Relaxed structures: Fm-3m RbF(100) on Pmn21 AgCu2PS4(010)

6 cells of RbF(100) on 2 of AgCu2PS4(010), with [011] along [100]; the film is strained by +3.7% and −4.1% in the plane and +0.2% along its normal. The learned potential PET-MAD placed the film on the substrate, for up to three pairs of terminations. DFT then relaxed up to 6 Å on each side of the interface, with the rest of the substrate held and the rest of the film rigid, and the same atoms of each slab alone.

The interface (12 Ag, 24 Cu, 42 F, 12 P, 42 Rb and 48 S atoms), relaxed in r2SCAN+rVV10:
180
Lattice="0 7.5813 0 -12.296 0 0 0 0 50.4" pbc="T T F"
S -6.962 2.127 7.026
S -0.814 2.127 7.026
S -6.961 5.477 7.039
S -0.813 5.477 7.039
S -10.281 3.796 7.534
S -4.133 3.796 7.534
Cu -9.032 1.991 7.825
Cu -2.884 1.991 7.825
Cu -9.034 5.6 7.83
Cu -2.886 5.6 7.83
P -6.2 3.799 7.934
P -0.052 3.799 7.934
Ag -6.213 0.015 8.267
Ag -0.065 0.015 8.267
S -9.833 0.005 8.45
S -3.685 0.005 8.45
Ag -9.222 3.795 10.003
S -6.677 3.792 9.995
Ag -3.074 3.795 10.003
S -0.529 3.792 9.995
P -9.245 0.003 10.444
P -3.097 0.003 10.444
S -7.184 -0.001 10.639
S -1.036 -0.001 10.639
Cu -12.283 1.934 11.167
Cu -6.135 1.934 11.167
Cu -12.289 5.644 11.173
Cu -6.141 5.644 11.173
S -10.017 1.702 11.341
S -3.869 1.702 11.341
S -10.021 5.887 11.341
S -3.873 5.887 11.341
S -6.934 2.115 13.334
S -0.786 2.115 13.334
S -6.934 5.466 13.334
S -0.786 5.466 13.334
Cu -9.191 1.875 13.477
Cu -3.043 1.875 13.477
Cu -9.191 5.706 13.477
Cu -3.043 5.706 13.477
S -10.262 3.791 14.071
S -4.114 3.791 14.071
P -6.172 3.791 14.278
P -0.024 3.791 14.278
Ag -12.283 0 14.524
Ag -6.136 0 14.524
S -9.785 0 14.625
S -3.637 0 14.625
S -6.711 3.791 16.28
S -0.563 3.791 16.28
Ag -9.209 3.791 16.381
Ag -3.062 3.791 16.381
P -9.246 0 16.627
P -3.098 0 16.627
S -7.188 0 16.834
S -1.04 0 16.834
Cu -12.265 1.916 17.428
Cu -6.117 1.916 17.428
Cu -12.265 5.666 17.428
Cu -6.117 5.666 17.428
S -10.008 1.676 17.571
S -3.86 1.676 17.571
S -10.008 5.906 17.571
S -3.86 5.906 17.571
S -6.923 2.095 19.567
S -0.755 2.108 19.622
S -6.923 5.484 19.567
S -0.754 5.47 19.623
Cu -9.183 1.89 19.709
Cu -3.004 1.885 19.704
Cu -9.182 5.687 19.708
Cu -3.003 5.695 19.703
S -10.25 3.789 20.294
S -4.089 3.79 20.262
P -6.144 3.789 20.465
P -0.008 3.789 20.6
Ag -12.222 7.58 20.813
S -9.706 7.579 20.819
Ag -6.131 7.579 20.845
S -3.601 7.58 20.793
S -6.715 3.788 22.473
Ag -9.216 3.787 22.601
Ag -3.011 3.781 22.566
S -0.517 3.786 22.646
P -3.073 7.577 22.814
P -9.283 7.577 22.855
Cu -5.93 1.778 23.04
Cu -5.929 5.797 23.04
S -1.022 7.576 23.122
S -7.186 7.578 23.254
S -10.005 1.678 23.745
S -10.006 5.896 23.744
S -3.836 5.905 23.747
S -3.838 1.664 23.752
Cu -12.268 1.887 23.789
Cu -12.27 5.683 23.792
F -0.21 1.971 25.847
F -0.21 5.593 25.848
Rb -10.279 3.783 26.439
Rb -2.345 3.782 26.353
Rb -2.332 7.573 26.45
Rb -6.324 3.783 26.554
Rb -10.303 7.573 26.582
Rb -6.286 7.574 26.584
F -8.336 1.895 26.774
F -4.287 1.925 26.809
F -4.287 5.643 26.808
F -8.336 5.672 26.774
Rb -0.175 1.875 29.337
F -10.478 3.76 29.283
F -2.143 3.76 29.291
Rb -0.175 5.645 29.345
F -2.137 7.551 29.299
Rb -8.349 1.866 29.416
Rb -4.261 1.869 29.424
F -6.319 3.76 29.403
Rb -4.261 5.646 29.424
Rb -8.352 5.651 29.417
F -10.487 7.551 29.354
F -6.313 7.55 29.419
F -8.363 1.866 32.174
F -4.265 1.866 32.174
F -0.166 1.866 32.174
Rb -10.413 3.761 32.174
Rb -6.314 3.761 32.174
Rb -2.215 3.761 32.174
F -8.363 5.656 32.174
F -4.265 5.656 32.174
F -0.166 5.656 32.174
Rb -10.413 7.552 32.174
Rb -6.314 7.552 32.174
Rb -2.215 7.552 32.174
Rb -8.363 1.866 34.973
Rb -4.265 1.866 34.973
Rb -0.166 1.866 34.973
F -10.413 3.761 34.973
F -6.314 3.761 34.973
F -2.215 3.761 34.973
Rb -8.363 5.656 34.973
Rb -4.265 5.656 34.973
Rb -0.166 5.656 34.973
F -10.413 7.552 34.973
F -6.314 7.552 34.973
F -2.215 7.552 34.973
F -8.363 1.866 37.772
F -4.265 1.866 37.772
F -0.166 1.866 37.772
Rb -10.413 3.761 37.772
Rb -6.314 3.761 37.772
Rb -2.215 3.761 37.772
F -8.363 5.656 37.772
F -4.265 5.656 37.772
F -0.166 5.656 37.772
Rb -10.413 7.552 37.772
Rb -6.314 7.552 37.772
Rb -2.215 7.552 37.772
Rb -8.356 1.874 40.567
Rb -4.257 1.874 40.567
Rb -0.159 1.874 40.567
F -10.411 3.769 40.6
F -6.312 3.769 40.6
F -2.214 3.769 40.6
Rb -8.356 5.665 40.567
Rb -4.257 5.665 40.567
Rb -0.159 5.665 40.567
F -10.411 7.559 40.6
F -6.312 7.559 40.6
F -2.214 7.559 40.6
F -8.365 1.867 43.319
F -4.266 1.867 43.319
F -0.168 1.867 43.319
F -8.365 5.657 43.319
F -4.266 5.657 43.319
F -0.168 5.657 43.319
Rb -10.414 3.763 43.375
Rb -6.315 3.763 43.375
Rb -2.216 3.763 43.375
Rb -10.414 7.553 43.375
Rb -6.315 7.553 43.375
Rb -2.216 7.553 43.375

The strained slab of Fm-3m RbF(100) alone (42 F and 42 Rb atoms), relaxed in r2SCAN+rVV10:
84
Lattice="0 7.5813 0 -12.296 0 0 0 0 30.24" pbc="T T F"
Rb -10.415 3.76 6.717
Rb -6.317 3.76 6.717
Rb -2.218 3.76 6.717
Rb -10.415 7.551 6.717
Rb -6.317 7.551 6.717
Rb -2.218 7.551 6.717
F -8.366 1.865 6.773
F -4.268 1.865 6.773
F -0.169 1.865 6.773
F -8.366 5.656 6.773
F -4.268 5.656 6.773
F -0.169 5.656 6.773
Rb -8.366 1.864 9.529
Rb -4.267 1.864 9.529
Rb -0.168 1.864 9.529
F -10.416 3.761 9.499
F -6.317 3.761 9.499
F -2.218 3.761 9.499
Rb -8.366 5.655 9.529
Rb -4.267 5.655 9.529
Rb -0.168 5.655 9.529
F -10.416 7.552 9.499
F -6.317 7.552 9.499
F -2.218 7.552 9.499
F -8.365 1.863 12.322
F -4.266 1.863 12.322
F -0.168 1.863 12.322
Rb -10.414 3.758 12.322
Rb -6.316 3.758 12.322
Rb -2.217 3.758 12.322
F -8.365 5.654 12.322
F -4.266 5.654 12.322
F -0.168 5.654 12.322
Rb -10.414 7.549 12.322
Rb -6.316 7.549 12.322
Rb -2.217 7.549 12.322
Rb -8.365 1.863 15.121
Rb -4.266 1.863 15.121
Rb -0.168 1.863 15.121
F -10.414 3.758 15.121
F -6.316 3.758 15.121
F -2.217 3.758 15.121
Rb -8.365 5.654 15.121
Rb -4.266 5.654 15.121
Rb -0.168 5.654 15.121
F -10.414 7.549 15.121
F -6.316 7.549 15.121
F -2.217 7.549 15.121
F -8.365 1.863 17.921
F -4.266 1.863 17.921
F -0.168 1.863 17.921
Rb -10.414 3.758 17.921
Rb -6.316 3.758 17.921
Rb -2.217 3.758 17.921
F -8.365 5.654 17.921
F -4.266 5.654 17.921
F -0.168 5.654 17.921
Rb -10.414 7.549 17.921
Rb -6.316 7.549 17.921
Rb -2.217 7.549 17.921
Rb -8.358 1.872 20.715
Rb -4.259 1.872 20.715
Rb -0.16 1.872 20.715
F -10.413 3.766 20.748
F -6.314 3.766 20.748
F -2.215 3.766 20.748
Rb -8.358 5.662 20.715
Rb -4.259 5.662 20.715
Rb -0.16 5.662 20.715
F -10.413 7.557 20.748
F -6.314 7.557 20.748
F -2.215 7.557 20.748
F -8.367 1.864 23.467
F -4.268 1.864 23.467
F -0.169 1.864 23.467
Rb -10.415 3.76 23.523
Rb -6.317 3.76 23.523
Rb -2.218 3.76 23.523
F -8.367 5.655 23.467
F -4.268 5.655 23.467
F -0.169 5.655 23.467
Rb -10.415 7.551 23.523
Rb -6.317 7.551 23.523
Rb -2.218 7.551 23.523
